Relaxed structures from a DFT study of Si substituting for Ir at the Σ3 (112)[1-10] symmetric tilt grain boundary in CsCl-type IrAl

They can include metastable forms and reference structures, such as a clean host or a free molecule. Learned potentials proposed many of the starting structures, and made any amorphous part.

A periodic cell (Al80Ir79Si), relaxed in r2SCAN with the first 24 atoms held:
160
Lattice="8.4672 5.1851 0 -8.4672 5.1851 0 0 0 24.7844" pbc="T T T"
Ir -2.117 1.778 0
Ir 2.117 1.778 0
Al -6.35 4.373 0
Al -2.117 4.373 0
Al 2.117 4.373 0
Al 6.35 4.373 0
Ir -2.117 6.963 0
Ir 2.117 6.963 0
Al 0 0.901 1.334
Al -4.234 6.087 1.334
Al 0 6.087 1.334
Al 4.234 6.087 1.334
Ir -4.233 3.48 1.367
Ir 0 3.48 1.367
Ir 4.233 3.48 1.367
Ir 0 8.665 1.367
Al 0 0.901 23.45
Ir -4.233 3.48 23.418
Ir 0 3.48 23.418
Ir 4.233 3.48 23.418
Al -4.234 6.087 23.45
Al 0 6.087 23.45
Al 4.234 6.087 23.45
Ir 0 8.665 23.418
Al -2.116 2.599 2.494
Al 2.117 2.599 2.495
Ir -6.351 5.2 2.526
Ir -2.117 5.201 2.525
Ir 2.116 5.199 2.526
Ir 6.35 5.199 2.526
Al -2.117 7.785 2.495
Al 2.117 7.785 2.494
Al -4.234 4.325 3.74
Al -0.001 4.327 3.748
Al 4.233 4.326 3.746
Al 0 9.513 3.748
Ir 0.001 1.731 3.781
Ir -4.234 6.916 3.781
Ir -0.001 6.916 3.78
Ir 4.233 6.915 3.775
Ir -2.117 3.453 4.979
Ir 2.117 3.455 4.986
Al -6.352 6.044 4.971
Al -2.115 6.045 4.971
Al 2.116 6.043 4.969
Al 6.352 6.043 4.968
Ir -2.117 8.639 4.986
Ir 2.116 8.638 4.98
Al 0.001 2.583 6.201
Ir -4.233 5.168 6.184
Ir -0.003 5.178 6.204
Ir 4.234 5.174 6.199
Al -4.233 7.77 6.203
Al 0 7.768 6.201
Al 4.234 7.763 6.193
Ir 0.003 10.363 6.204
Ir -2.117 1.712 7.419
Ir 2.124 1.714 7.435
Al -6.348 4.312 7.436
Al -2.118 4.311 7.436
Al 2.116 4.309 7.435
Al 6.352 4.309 7.434
Ir -2.121 6.898 7.435
Ir 2.118 6.897 7.419
Ir -4.233 3.432 8.611
Ir -0.017 3.445 8.619
Al -4.233 6.015 8.594
Al 4.235 6.015 8.641
Ir 0.019 8.631 8.619
Al 0.013 0.838 8.657
Ir 4.236 3.411 8.664
Al -0.011 6.021 8.657
Al -2.117 2.567 9.902
Al 2.101 2.592 9.912
Ir 2.112 5.147 9.872
Ir 6.358 5.147 9.873
Ir -6.251 5.202 9.934
Ir -2.215 5.204 9.934
Al -2.098 7.778 9.91
Al 2.119 7.753 9.902
Ir 0.004 1.702 11.016
Ir 4.234 6.815 11.021
Ir -0.001 6.887 11.013
Al -4.232 4.096 11.063
Al 4.234 4.246 11.071
Al -0.021 4.287 11.055
Al 0.023 9.471 11.055
Si -4.229 6.725 11.151
Ir -2.112 3.403 12.402
Ir 2.057 3.435 12.397
Al -6.472 5.986 12.438
Al -1.989 5.984 12.439
Al 2.108 6 12.4
Al 6.362 6 12.4
Ir -2.063 8.62 12.395
Ir 2.112 8.59 12.402
Ir -4.234 6.871 13.56
Al -4.233 4.282 13.716
Al 0.001 4.302 13.736
Al 4.233 4.297 13.716
Al -0.001 9.486 13.735
Ir -0.019 1.73 13.783
Ir 0.022 6.915 13.783
Ir 4.236 6.892 13.77
Al -2.131 2.594 14.899
Al 2.127 2.595 14.865
Ir -6.337 5.19 14.908
Ir -2.128 5.19 14.909
Ir 2.119 5.176 14.924
Ir 6.349 5.175 14.925
Al -2.125 7.78 14.865
Al 2.133 7.779 14.899
Al -0.002 0.865 16.145
Ir 4.235 3.439 16.131
Al 4.234 6.05 16.142
Al -4.232 6.057 16.104
Al 0.004 6.05 16.145
Ir -4.233 3.47 16.17
Ir -0.006 3.464 16.174
Ir 0.008 8.649 16.173
Ir -2.119 1.734 17.375
Ir 2.12 1.735 17.358
Al -6.349 4.331 17.362
Al -2.117 4.331 17.362
Al 2.118 4.327 17.355
Al 6.35 4.327 17.355
Ir -2.118 6.92 17.358
Ir 2.12 6.919 17.374
Ir 0.001 0.008 18.588
Al -4.234 2.602 18.589
Al 0.001 2.599 18.589
Al 4.234 2.599 18.579
Ir -4.233 5.196 18.583
Ir -0.001 5.193 18.588
Ir 4.234 5.186 18.581
Al 0 7.785 18.588
Ir -2.117 3.468 19.808
Ir 2.118 3.466 19.802
Al -6.35 6.057 19.815
Al -2.118 6.057 19.815
Al 2.117 6.056 19.819
Al 6.35 6.056 19.819
Ir -2.118 8.652 19.802
Ir 2.117 8.652 19.808
Ir 0.001 1.739 21.006
Al -4.234 4.337 21.037
Al 0 4.335 21.04
Al 4.233 4.334 21.038
Ir -4.234 6.925 21.004
Ir -0.001 6.924 21.006
Ir 4.234 6.924 21.006
Al 0 9.52 21.039
Al -2.116 2.604 22.291
Al 2.117 2.603 22.29
Ir -6.35 5.204 22.26
Ir -2.118 5.205 22.26
Ir 2.117 5.204 22.259
Ir 6.35 5.204 22.26
Al -2.117 7.789 22.29
Al 2.117 7.789 22.291

A periodic cell (Al80Ir79Si), relaxed in r2SCAN with the first 24 atoms held:
160
Lattice="8.4672 5.1851 0 -8.4672 5.1851 0 0 0 24.7844" pbc="T T T"
Ir -2.117 1.778 0
Ir 2.117 1.778 0
Al -6.35 4.373 0
Al -2.117 4.373 0
Al 2.117 4.373 0
Al 6.35 4.373 0
Ir -2.117 6.963 0
Ir 2.117 6.963 0
Al 0 0.901 1.334
Al -4.234 6.087 1.334
Al 0 6.087 1.334
Al 4.234 6.087 1.334
Ir -4.233 3.48 1.367
Ir 0 3.48 1.367
Ir 4.233 3.48 1.367
Ir 0 8.665 1.367
Al 0 0.901 23.45
Ir -4.233 3.48 23.418
Ir 0 3.48 23.418
Ir 4.233 3.48 23.418
Al -4.234 6.087 23.45
Al 0 6.087 23.45
Al 4.234 6.087 23.45
Ir 0 8.665 23.418
Al -2.117 2.605 2.494
Al 2.116 2.603 2.493
Ir -6.352 5.202 2.521
Ir -2.117 5.205 2.522
Ir 2.118 5.203 2.521
Ir 6.35 5.205 2.523
Al -2.117 7.79 2.498
Al 2.118 7.787 2.493
Al -4.233 4.336 3.744
Al 0 4.336 3.743
Al 4.235 4.332 3.744
Al -0.003 9.517 3.744
Ir -0.004 1.738 3.776
Ir -4.236 6.921 3.775
Ir 0.002 6.922 3.775
Ir 4.238 6.923 3.777
Ir -2.117 3.468 4.979
Ir 2.114 3.463 4.972
Al -6.358 6.05 4.962
Al 2.124 6.049 4.962
Al -2.117 6.062 4.969
Al 6.35 6.057 4.978
Ir 2.119 8.648 4.971
Ir -2.117 8.65 4.975
Al -4.222 2.596 6.194
Al -0.011 2.596 6.193
Al 4.235 2.596 6.194
Ir -4.235 5.192 6.192
Ir 0.002 5.192 6.192
Ir 4.247 5.177 6.189
Ir 8.455 5.177 6.188
Al -0.001 7.78 6.194
Ir 2.099 1.723 7.392
Al -6.351 4.324 7.417
Al 2.118 4.325 7.418
Al -2.116 4.353 7.418
Ir -2.116 6.934 7.416
Ir 2.135 6.908 7.392
Ir -2.117 1.731 7.468
Al 6.351 4.332 7.482
Al 0.047 0.855 8.599
Ir 4.207 3.444 8.606
Ir -4.241 3.483 8.611
Ir 0.008 3.481 8.612
Al 4.186 6.041 8.598
Al -4.252 6.063 8.642
Al 0.021 6.063 8.642
Ir 0.028 8.631 8.604
Al 2.094 2.59 9.915
Al -2.116 2.83 9.88
Ir -6.367 5.183 9.876
Ir 2.135 5.184 9.878
Ir -2.116 5.277 9.861
Si 6.348 5.534 9.925
Al 2.139 7.775 9.915
Al -2.116 7.929 9.906
Ir -0.125 1.7 10.968
Ir -4.236 6.927 11.014
Ir 0.003 6.926 11.015
Ir 4.362 6.884 10.966
Al -4.247 4.32 11.069
Al 0.012 4.321 11.069
Al 4.272 4.299 11.061
Al -0.041 9.486 11.06
Ir -2.123 3.436 12.411
Ir 2.146 3.426 12.393
Al -6.357 6.02 12.386
Al -2.117 6.008 12.397
Al 2.124 6.021 12.386
Ir 2.076 8.611 12.394
Al 6.351 5.977 12.504
Ir -2.12 8.573 12.492
Ir 0.003 1.701 13.749
Al -4.249 4.277 13.728
Al 0.013 4.278 13.728
Al 4.235 4.273 13.727
Ir 4.23 6.883 13.748
Al -0.004 9.46 13.726
Ir -4.235 6.877 13.763
Ir 0.002 6.878 13.764
Al -2.117 2.575 14.891
Al 2.119 2.577 14.881
Ir -6.357 5.162 14.922
Ir -2.116 5.155 14.922
Ir 2.123 5.162 14.922
Ir 6.351 5.155 14.948
Al -2.117 7.745 14.917
Al 2.116 7.762 14.881
Al 0.004 0.848 16.137
Al -4.237 6.029 16.138
Al 0.005 6.029 16.139
Al 4.23 6.033 16.138
Ir -4.235 3.442 16.17
Ir 0.003 3.442 16.17
Ir 4.234 3.439 16.179
Ir 0 8.624 16.179
Ir -2.116 1.716 17.373
Ir 2.116 1.719 17.373
Al -6.351 4.315 17.359
Al -2.116 4.31 17.359
Al 2.118 4.315 17.359
Al 6.35 4.308 17.374
Ir -2.117 6.896 17.378
Ir 2.119 6.905 17.374
Al 0 2.587 18.589
Ir -4.234 5.179 18.591
Ir 0.001 5.178 18.591
Ir 4.233 5.18 18.592
Al -4.235 7.771 18.592
Al 0.001 7.771 18.592
Al 4.234 7.772 18.59
Ir 0 10.365 18.592
Ir -2.117 3.455 19.808
Ir 2.116 3.457 19.809
Al -6.35 6.046 19.819
Al -2.117 6.043 19.822
Al 2.116 6.046 19.819
Al 6.35 6.045 19.82
Ir -2.117 8.64 19.812
Ir 2.116 8.643 19.809
Ir 0 1.732 21.008
Al -4.235 4.328 21.04
Al 0 4.328 21.04
Al 4.232 4.329 21.04
Ir -4.234 6.917 21.009
Ir 0 6.917 21.009
Ir 4.233 6.917 21.008
Al 0 9.513 21.04
Al -2.117 2.599 22.291
Al 2.116 2.6 22.291
Ir -6.35 5.2 22.262
Ir -2.117 5.199 22.261
Ir 2.116 5.2 22.262
Ir 6.35 5.199 22.262
Al -2.117 7.784 22.293
Al 2.117 7.785 22.291

A periodic cell (Al80Ir79Si), relaxed in r2SCAN with the first 24 atoms held:
160
Lattice="8.4672 5.1851 0 -8.4672 5.1851 0 0 0 24.7844" pbc="T T T"
Ir -2.117 1.778 0
Ir 2.117 1.778 0
Al -6.35 4.373 0
Al -2.117 4.373 0
Al 2.117 4.373 0
Al 6.35 4.373 0
Ir -2.117 6.963 0
Ir 2.117 6.963 0
Al 0 0.901 1.334
Al -4.234 6.087 1.334
Al 0 6.087 1.334
Al 4.234 6.087 1.334
Ir -4.233 3.48 1.367
Ir 0 3.48 1.367
Ir 4.233 3.48 1.367
Ir 0 8.665 1.367
Al 0 0.901 23.45
Ir -4.233 3.48 23.418
Ir 0 3.48 23.418
Ir 4.233 3.48 23.418
Al -4.234 6.087 23.45
Al 0 6.087 23.45
Al 4.234 6.087 23.45
Ir 0 8.665 23.418
Al -2.117 2.603 2.489
Al 2.117 2.602 2.49
Ir -6.351 5.201 2.519
Ir -2.117 5.205 2.513
Ir 2.116 5.202 2.52
Ir 6.349 5.203 2.518
Al -2.117 7.788 2.488
Al 2.117 7.787 2.49
Al -4.235 4.332 3.739
Al -0.001 4.333 3.74
Al 4.232 4.332 3.74
Al -0.001 9.518 3.74
Ir 0.001 1.735 3.771
Ir -4.236 6.92 3.772
Ir 0.001 6.921 3.771
Ir 4.231 6.92 3.772
Al -2.118 6.047 4.949
Ir -2.117 3.469 4.955
Ir 2.115 3.461 4.971
Al 2.116 6.05 4.963
Al -6.351 6.05 4.962
Al 6.35 6.053 4.954
Ir -2.118 8.646 4.964
Ir 2.116 8.646 4.97
Al -4.236 2.593 6.187
Al 0 2.593 6.186
Al 4.23 2.591 6.188
Ir -8.466 5.184 6.185
Ir -4.236 5.181 6.185
Ir 0.001 5.182 6.186
Ir 4.231 5.183 6.188
Al 0.001 7.775 6.184
Ir -2.12 1.739 7.374
Ir 2.117 1.723 7.411
Al -6.351 4.317 7.422
Al -2.118 4.313 7.411
Al 2.115 4.317 7.423
Al 6.347 4.328 7.402
Ir -2.118 6.898 7.383
Ir 2.114 6.907 7.411
Al -0.004 0.855 8.631
Ir -4.237 3.445 8.608
Ir 0.001 3.439 8.607
Ir 4.237 3.446 8.602
Al -4.239 6.028 8.632
Al 0 6.03 8.638
Al 4.235 6.038 8.632
Ir -0.004 8.631 8.59
Ir -2.117 5.143 9.849
Ir 6.36 5.175 9.829
Al -2.112 7.776 9.805
Al -2.118 2.567 9.88
Al 2.12 2.564 9.914
Ir -6.352 5.163 9.864
Ir 2.109 5.158 9.864
Al 2.101 7.752 9.909
Ir -0.013 1.678 11.027
Al -0.01 4.268 11.049
Al 4.178 4.318 11.03
Ir -4.156 6.911 10.991
Ir -0.084 6.915 10.989
Ir 4.235 6.874 11.015
Al -0.009 9.47 11.011
Al -4.257 4.269 11.052
Ir -2.155 3.332 12.393
Ir 2.039 3.431 12.392
Al -2.075 5.81 12.395
Al 6.307 5.882 12.393
Al -6.288 6.024 12.393
Al 2.05 6.026 12.394
Si -2.489 8.279 12.385
Ir 2.016 8.62 12.394
Al -4.254 4.267 13.734
Al -0.006 4.266 13.738
Ir -0.009 1.677 13.759
Al 4.182 4.315 13.756
Ir -4.149 6.909 13.792
Ir -0.07 6.908 13.803
Ir 4.239 6.872 13.771
Al -0.008 9.466 13.775
Al -2.115 2.566 14.906
Al 2.124 2.563 14.871
Ir -2.112 5.142 14.938
Ir -6.349 5.163 14.921
Ir 2.115 5.154 14.924
Al 2.106 7.75 14.879
Ir 6.365 5.174 14.956
Al -2.104 7.775 14.973
Al -0.002 0.854 16.155
Ir -4.235 3.444 16.177
Ir 0.005 3.438 16.179
Ir 4.242 3.444 16.182
Al -4.235 6.028 16.152
Al 0.005 6.028 16.151
Al 4.238 6.037 16.154
Ir 0 8.63 16.196
Ir -2.118 1.738 17.411
Ir 2.12 1.721 17.373
Al -6.348 4.316 17.364
Al -2.115 4.311 17.375
Al 2.12 4.315 17.363
Al 6.351 4.326 17.383
Ir -2.115 6.897 17.401
Ir 2.118 6.905 17.375
Al -4.234 2.592 18.599
Al 0.002 2.592 18.6
Ir -8.464 5.182 18.6
Ir -4.234 5.181 18.599
Ir 0.003 5.18 18.6
Ir 4.234 5.182 18.598
Al -4.234 7.775 18.597
Al 0.004 7.774 18.601
Ir -2.116 3.468 19.831
Ir 2.118 3.459 19.813
Al -6.349 6.049 19.822
Al -2.116 6.046 19.835
Al 2.118 6.048 19.823
Al 6.351 6.052 19.831
Ir -2.116 8.645 19.82
Ir 2.119 8.645 19.815
Ir 0.002 1.734 21.013
Al -4.233 4.332 21.046
Al 0.001 4.331 21.046
Al 4.233 4.33 21.044
Ir -4.234 6.92 21.013
Ir 0.002 6.92 21.014
Ir 4.233 6.919 21.013
Al 0.001 9.516 21.044
Al -2.116 2.602 22.296
Al 2.117 2.601 22.294
Ir -6.35 5.201 22.265
Ir -2.117 5.205 22.272
Ir 2.117 5.201 22.265
Ir 6.35 5.202 22.267
Al -2.117 7.787 22.296
Al 2.117 7.786 22.294

A slab (Al80Ir79Si), relaxed in r2SCAN with the first 24 atoms held:
160
Lattice="8.4672 5.1851 0 -8.4672 5.1851 0 0 0 36.31" pbc="T T F"
Al -0.002 0.932 17.431
Ir -4.236 3.514 17.407
Ir -0.002 3.514 17.407
Ir 4.231 3.514 17.407
Al -4.236 6.117 17.431
Al -0.002 6.117 17.431
Al 4.231 6.117 17.431
Ir -0.002 8.699 17.407
Ir -2.119 1.817 18.763
Ir 2.114 1.817 18.763
Al -6.353 4.407 18.77
Al -2.119 4.407 18.77
Al 2.114 4.407 18.77
Al 6.348 4.407 18.77
Ir -2.119 7.002 18.763
Ir 2.114 7.002 18.763
Al -0.002 0.924 20.101
Ir -4.236 3.503 20.126
Ir -0.002 3.503 20.126
Ir 4.231 3.503 20.126
Al -4.236 6.109 20.101
Al -0.002 6.109 20.101
Al 4.231 6.109 20.101
Ir -0.002 8.688 20.126
Si 4.228 3.027 5.531
Al -6.399 5.952 6.499
Al -2.078 5.951 6.497
Al 2.134 5.965 6.464
Al 6.321 5.965 6.464
Ir -2.117 3.376 6.644
Ir 2.194 3.375 6.568
Ir -2.203 8.556 6.565
Ir 2.108 8.562 6.644
Al -4.238 4.293 7.471
Al 0.003 4.31 7.46
Al -0.014 9.494 7.459
Ir 0.008 1.675 7.683
Al 4.23 4.367 7.68
Ir -4.24 6.806 7.685
Ir -0.019 6.863 7.685
Ir 4.229 6.862 7.692
Al -2.119 2.578 8.918
Al 2.108 2.566 8.901
Ir 2.089 5.159 8.946
Ir 6.369 5.158 8.947
Al -2.12 7.752 8.9
Al 2.107 7.763 8.918
Ir -6.345 5.171 8.965
Ir -2.135 5.172 8.965
Al 0.006 0.879 10.072
Al -4.239 6.044 10.111
Al -0.016 6.064 10.072
Al 4.229 6.063 10.08
Ir -4.24 3.473 10.156
Ir -0.01 3.478 10.153
Ir 4.228 3.46 10.153
Ir -0.002 8.663 10.153
Al 2.11 4.332 11.345
Al 6.348 4.332 11.345
Ir -2.119 1.735 11.365
Ir 2.113 1.741 11.37
Al -6.355 4.33 11.351
Al -2.121 4.33 11.351
Ir -2.124 6.926 11.369
Ir 2.109 6.918 11.365
Ir -0.004 0.03 12.583
Al -4.238 2.617 12.551
Al -0.006 2.621 12.551
Al 4.229 2.616 12.564
Ir -4.238 5.212 12.594
Ir -0.006 5.216 12.583
Ir 4.229 5.212 12.582
Al -0.003 7.806 12.551
Ir -2.12 3.486 13.799
Ir 2.112 3.487 13.796
Al -6.356 6.076 13.802
Al -2.12 6.076 13.802
Al 2.113 6.077 13.8
Al 6.346 6.077 13.8
Ir -2.121 8.672 13.795
Ir 2.113 8.669 13.797
Ir -0.004 1.769 14.997
Al -4.237 4.36 15.022
Al -0.005 4.362 15.017
Al 4.23 4.362 15.018
Ir -4.238 6.954 15.001
Ir -0.004 6.954 14.998
Ir 4.231 6.953 14.998
Al -0.003 9.547 15.017
Ir -6.354 5.231 16.248
Ir -2.12 5.231 16.25
Ir 2.114 5.23 16.247
Ir 6.348 5.23 16.247
Al -2.12 2.632 16.272
Al 2.113 2.632 16.271
Al -2.119 7.818 16.271
Al 2.114 7.817 16.272
Al -2.119 2.624 21.268
Al 2.115 2.624 21.27
Ir -6.352 5.224 21.281
Ir -2.121 5.224 21.279
Ir 2.114 5.225 21.28
Ir 6.348 5.225 21.28
Al -2.12 7.809 21.269
Al 2.114 7.81 21.268
Ir -0.001 1.751 22.532
Al -0.002 4.346 22.511
Al 4.23 4.349 22.513
Al -4.237 4.351 22.523
Ir -4.237 6.939 22.536
Ir -0.006 6.935 22.533
Ir 4.23 6.939 22.529
Al -0.004 9.531 22.511
Ir -2.119 3.478 23.723
Ir 2.116 3.482 23.729
Al -6.348 6.063 23.747
Al -2.126 6.063 23.747
Al 2.113 6.066 23.747
Al 6.347 6.066 23.747
Ir -2.125 8.667 23.729
Ir 2.11 8.662 23.724
Ir -0.008 5.182 24.939
Ir 4.229 5.184 24.948
Ir -0.002 10.367 24.94
Al -4.237 2.599 24.957
Al 0.005 2.591 24.964
Al 4.229 2.599 24.982
Ir -4.238 5.189 24.954
Al -0.011 7.775 24.964
Ir -2.121 1.731 26.163
Ir 2.127 1.73 26.157
Al -6.349 4.322 26.226
Al -2.125 4.322 26.226
Al 2.124 4.321 26.237
Al 6.336 4.321 26.237
Ir -2.137 6.915 26.157
Ir 2.113 6.916 26.162
Ir -4.238 3.44 27.328
Ir 0.001 3.431 27.337
Ir -0.01 8.616 27.337
Al -0.01 0.836 27.369
Ir 4.229 3.39 27.424
Al 0.002 6.021 27.368
Al 4.229 6.041 27.395
Al -4.236 6.055 27.564
Ir -6.339 5.121 28.611
Ir -2.132 5.122 28.611
Ir 2.106 5.076 28.649
Ir 6.355 5.073 28.646
Al 2.135 2.509 28.736
Al -2.144 7.692 28.737
Al -2.101 2.556 28.797
Al 2.096 7.742 28.798
Ir 0.02 1.621 29.636
Ir -0.025 6.806 29.636
Al -4.235 4.311 29.721
Al 4.23 4.472 29.73
Ir 4.232 6.931 29.662
Al -0.015 4.21 29.814
Al 0.009 9.395 29.812

A slab (Al80Ir79Si), relaxed in r2SCAN with the first 24 atoms held:
160
Lattice="8.4672 5.1851 0 -8.4672 5.1851 0 0 0 36.31" pbc="T T F"
Al -0.002 0.932 17.431
Ir -4.236 3.514 17.407
Ir -0.002 3.514 17.407
Ir 4.231 3.514 17.407
Al -4.236 6.117 17.431
Al -0.002 6.117 17.431
Al 4.231 6.117 17.431
Ir -0.002 8.699 17.407
Ir -2.119 1.817 18.763
Ir 2.114 1.817 18.763
Al -6.353 4.407 18.77
Al -2.119 4.407 18.77
Al 2.114 4.407 18.77
Al 6.348 4.407 18.77
Ir -2.119 7.002 18.763
Ir 2.114 7.002 18.763
Al -0.002 0.924 20.101
Ir -4.236 3.503 20.126
Ir -0.002 3.503 20.126
Ir 4.231 3.503 20.126
Al -4.236 6.109 20.101
Al -0.002 6.109 20.101
Al 4.231 6.109 20.101
Ir -0.002 8.688 20.126
Si -4.241 3.015 5.579
Ir -2.211 3.328 6.536
Al -6.314 6.009 6.506
Al -2.166 6.006 6.502
Al 2.007 5.964 6.498
Al 6.446 5.965 6.502
Ir 2.197 8.514 6.539
Ir 2.141 3.438 6.667
Ir -2.152 8.621 6.664
Al -0.008 4.281 7.53
Al -0.004 9.466 7.537
Al 4.228 4.299 7.622
Ir 0 1.681 7.696
Al -4.239 4.313 7.711
Ir -4.237 6.845 7.712
Ir -0.014 6.863 7.695
Al -2.204 2.539 8.867
Al 2.108 2.578 8.931
Ir -6.381 5.147 8.94
Ir -2.095 5.144 8.939
Al 2.193 7.725 8.867
Al -2.119 7.763 8.931
Ir 2.117 5.188 8.967
Ir 6.338 5.186 8.969
Al 4.229 6.098 9.974
Al -0.015 0.867 10.085
Al -4.237 6.064 10.094
Al 0.005 6.051 10.085
Ir -4.239 3.464 10.168
Ir -0.029 3.451 10.157
Ir 4.228 3.49 10.163
Ir 0.02 8.638 10.156
Al -2.125 4.325 11.35
Al 2.103 4.327 11.346
Al 6.356 4.326 11.347
Ir -2.136 1.727 11.369
Ir 2.11 1.73 11.365
Al -6.349 4.326 11.35
Ir -2.118 6.915 11.364
Ir 2.128 6.914 11.368
Ir -0.002 0.021 12.583
Al -4.237 2.609 12.566
Al -0.013 2.608 12.55
Al 4.23 2.618 12.558
Ir -4.237 5.219 12.597
Ir -0.005 5.206 12.581
Ir 4.229 5.203 12.584
Al 0.006 7.794 12.55
Ir -2.12 3.481 13.797
Ir 2.107 3.478 13.796
Al -6.353 6.073 13.804
Al -2.121 6.074 13.804
Al 2.118 6.069 13.794
Al 6.342 6.069 13.795
Ir -2.114 8.663 13.796
Ir 2.114 8.666 13.798
Ir -0.006 1.763 14.997
Al -4.237 4.361 15.02
Al -0.003 4.357 15.017
Al 4.231 4.361 15.011
Ir 0 6.947 14.996
Ir -4.237 6.957 15.005
Ir 4.23 6.952 15.002
Al -0.004 9.542 15.017
Ir -6.354 5.228 16.248
Ir -2.118 5.227 16.247
Ir 2.114 5.228 16.247
Ir 6.347 5.228 16.247
Al -2.119 2.629 16.271
Al 2.113 2.631 16.27
Al -2.118 7.816 16.271
Al 2.114 7.815 16.271
Al -2.119 2.627 21.268
Al 2.114 2.627 21.268
Ir -6.353 5.228 21.278
Ir -2.119 5.228 21.278
Ir 2.114 5.228 21.278
Ir 6.348 5.228 21.278
Al -2.12 7.811 21.268
Al 2.114 7.811 21.268
Ir -0.004 1.754 22.534
Al -4.237 4.35 22.512
Al -0.003 4.35 22.512
Al 4.23 4.349 22.512
Ir -4.237 6.938 22.534
Ir -0.003 6.939 22.534
Ir 4.23 6.939 22.534
Al -0.004 9.535 22.512
Ir -2.121 3.487 23.723
Ir 2.112 3.487 23.722
Al -6.354 6.069 23.748
Al -2.12 6.069 23.748
Al 2.114 6.07 23.748
Al 6.347 6.069 23.748
Ir -2.121 8.672 23.723
Ir 2.112 8.672 23.722
Ir -4.238 5.186 24.944
Ir -0.004 5.186 24.944
Ir 4.229 5.186 24.944
Ir 8.463 5.186 24.944
Al -4.237 2.599 24.966
Al -0.003 2.6 24.966
Al 4.23 2.599 24.966
Al -0.003 7.785 24.966
Ir -2.121 1.741 26.157
Ir 2.113 1.741 26.157
Al -6.354 4.328 26.24
Al -2.12 4.328 26.24
Al 2.113 4.328 26.24
Al 6.347 4.328 26.24
Ir -2.121 6.926 26.157
Ir 2.113 6.926 26.157
Al -0.003 0.839 27.388
Ir -4.237 3.435 27.35
Ir -0.004 3.436 27.35
Ir 4.23 3.436 27.35
Al -4.236 6.024 27.387
Al -0.003 6.024 27.388
Al 4.231 6.024 27.388
Ir -0.004 8.621 27.35
Ir -6.35 5.107 28.639
Ir -2.117 5.107 28.639
Ir 2.117 5.106 28.639
Ir 6.351 5.107 28.639
Al -2.119 2.563 28.803
Al 2.114 2.563 28.803
Al -2.119 7.748 28.803
Al 2.115 7.748 28.803
Ir -0.001 1.633 29.659
Ir -4.234 6.818 29.659
Ir -0.001 6.818 29.659
Ir 4.233 6.818 29.659
Al -4.233 4.229 29.812
Al 0.001 4.229 29.812
Al 4.234 4.229 29.812
Al 0.001 9.414 29.812
